Relaxed structures from a DFT study of B on Si's site next to O on N's site in Si2N2O (Cmc21)

They can include metastable forms, forms that only their symmetry keeps from distorting, and reference structures, such as a clean host or a free molecule. Many lattices were held, and may come from another functional. Learned potentials proposed many of the starting structures, and made any amorphous part.

A supercell with the defect (1 B, 63 N, 33 O and 63 Si atoms), relaxed in r2SCAN:
160
Lattice="4.4423 8.2515 -9.7118 -4.4423 -8.2515 -9.7118 -13.327 -2.7505 0" pbc="T T T"
N -1.898 -0.636 -18.772
Si -1.559 -0.773 -17.07
Si -11.753 -3.58 -17.004
Si -10.492 -0.83 -17.02
Si -7.328 -0.837 -16.997
O -13.33 -3.887 -16.773
O -8.912 -1.151 -16.81
N -2.5 -2.015 -16.293
N -1.936 0.723 -16.283
N -11.387 -2.075 -16.245
N -6.419 -2.082 -16.225
N -6.954 0.674 -16.238
Si -10.444 -4.683 -14.564
Si -11.751 -1.933 -14.573
Si -6.025 -1.936 -14.556
Si -2.869 -1.902 -14.607
Si -10.463 0.816 -14.578
Si -7.317 0.82 -14.563
Si -1.571 0.84 -14.594
Si -7.295 -4.706 -14.524
O -8.871 -4.371 -14.313
O -4.447 -1.603 -14.347
O -8.892 1.144 -14.323
O 0.002 1.149 -14.337
N -10.795 -6.196 -13.801
N -11.375 -3.441 -13.817
N -6.388 -3.444 -13.783
N -2.495 -3.412 -13.838
N -10.825 -0.694 -13.819
N -6.942 -0.688 -13.803
N -1.95 -0.666 -13.835
N -6.392 2.065 -13.814
N -2.492 2.075 -13.817
Si -2.866 -3.563 -12.161
Si -1.571 -0.82 -12.159
Si 1.559 4.65 -12.153
Si -10.414 -6.345 -12.124
Si -11.75 -3.59 -12.145
Si -6.012 -3.594 -12.11
Si -10.457 -0.838 -12.145
Si -7.312 -0.834 -12.13
Si -6.01 1.919 -12.142
Si -2.867 1.921 -12.142
Si -1.581 4.672 -12.128
Si -7.239 -6.389 -12.039
O -13.327 -3.909 -11.914
O -4.432 -3.892 -11.895
O -8.885 -1.16 -11.89
O -4.438 1.582 -11.904
O -0.011 4.327 -11.892
O -8.842 -6.674 -11.833
N -15.276 -7.562 -11.403
N -11.378 -7.572 -11.379
N -10.821 -4.829 -11.389
N -11.384 -2.078 -11.389
N -6.396 -2.079 -11.367
N -2.497 -2.057 -11.396
N -10.831 0.671 -11.395
N -6.937 0.68 -11.382
N -1.936 0.685 -11.389
N -6.364 3.436 -11.391
N -2.511 3.431 -11.379
N 1.93 6.158 -11.411
N -6.9 -4.851 -11.32
B -5.765 -7.835 -9.916
Si -16.288 -10.19 -9.733
Si -14.934 -7.434 -9.724
Si -11.766 -7.434 -9.709
Si -10.476 -4.67 -9.714
Si -7.332 -4.638 -9.678
Si -11.757 -1.917 -9.716
Si -6.013 -1.913 -9.699
Si -2.866 -1.915 -9.72
Si -10.458 0.835 -9.724
Si -7.31 0.834 -9.71
Si -1.572 0.831 -9.712
Si -6.013 3.585 -9.714
Si -2.872 3.577 -9.701
Si -1.568 6.326 -9.7
Si 1.571 6.348 -9.744
O -13.351 -7.161 -9.462
O -4.576 -7.237 -9.536
O -8.907 -4.32 -9.476
O -4.439 -1.588 -9.468
O -8.884 1.157 -9.475
O -0.001 1.166 -9.47
O 0.004 6.664 -9.462
O -4.443 3.909 -9.449
N -15.388 -8.928 -8.968
N -10.852 -6.18 -8.956
N -11.401 -3.43 -8.96
N -2.504 -3.425 -8.965
N -10.829 -0.674 -8.964
N -1.939 -0.679 -8.955
N -6.384 2.074 -8.956
N -6.956 4.82 -8.97
N 1.948 4.839 -8.977
N -11.373 -8.936 -8.949
O -7.05 -6.047 -8.865
N -6.39 -3.416 -8.932
N -6.939 -0.672 -8.947
N -2.5 2.067 -8.947
N -1.94 4.813 -8.943
Si -10.477 -6.332 -7.284
Si -7.335 -6.288 -7.269
Si -11.76 -3.571 -7.284
Si -6.017 -3.559 -7.262
Si -2.874 -3.576 -7.29
Si -10.458 -0.811 -7.29
Si -7.313 -0.815 -7.274
Si -1.576 -0.827 -7.278
Si -6.012 1.926 -7.282
Si -2.865 1.919 -7.27
Si -1.573 4.666 -7.265
Si 1.581 4.704 -7.303
O -8.897 -6.654 -7.045
O -13.33 -3.901 -7.027
O -4.447 -3.9 -7.032
O -8.886 -1.142 -7.036
O -4.44 1.603 -7.031
O 0.01 4.376 -7.033
N -15.278 -7.573 -6.54
N -10.832 -4.817 -6.532
N -6.951 -4.793 -6.51
N -11.383 -2.058 -6.537
N -6.383 -2.051 -6.514
N -2.505 -2.07 -6.531
N -10.819 0.707 -6.543
N -6.94 0.691 -6.519
N -1.949 0.676 -6.512
N -6.385 3.434 -6.527
N -2.474 3.411 -6.494
Si -10.46 -4.677 -4.858
Si -11.747 -1.918 -4.862
Si -2.874 -1.931 -4.857
Si -10.45 0.841 -4.866
Si -7.315 -4.662 -4.84
Si -6.017 -1.913 -4.84
Si -7.304 0.833 -4.843
Si -1.567 0.819 -4.837
O -8.89 -4.353 -4.599
O -4.442 -1.594 -4.597
O 0.007 1.146 -4.611
O -8.877 1.168 -4.605
N -2.515 -3.451 -4.115
N -11.376 -3.429 -4.109
N -6.392 -3.422 -4.088
N -10.822 -0.673 -4.112
N -6.949 -0.68 -4.088
N -1.934 -0.7 -4.104
N -2.47 2.045 -4.029
Si -11.751 -3.59 -2.44
Si -1.558 -0.87 -2.44
Si -10.471 -0.828 -2.433
Si -7.321 -0.83 -2.416
O -13.312 -3.981 -2.207
O -8.897 -1.158 -2.171
N -11.422 -2.066 -1.689
N -6.389 -2.071 -1.661
N -1.865 0.602 -1.591
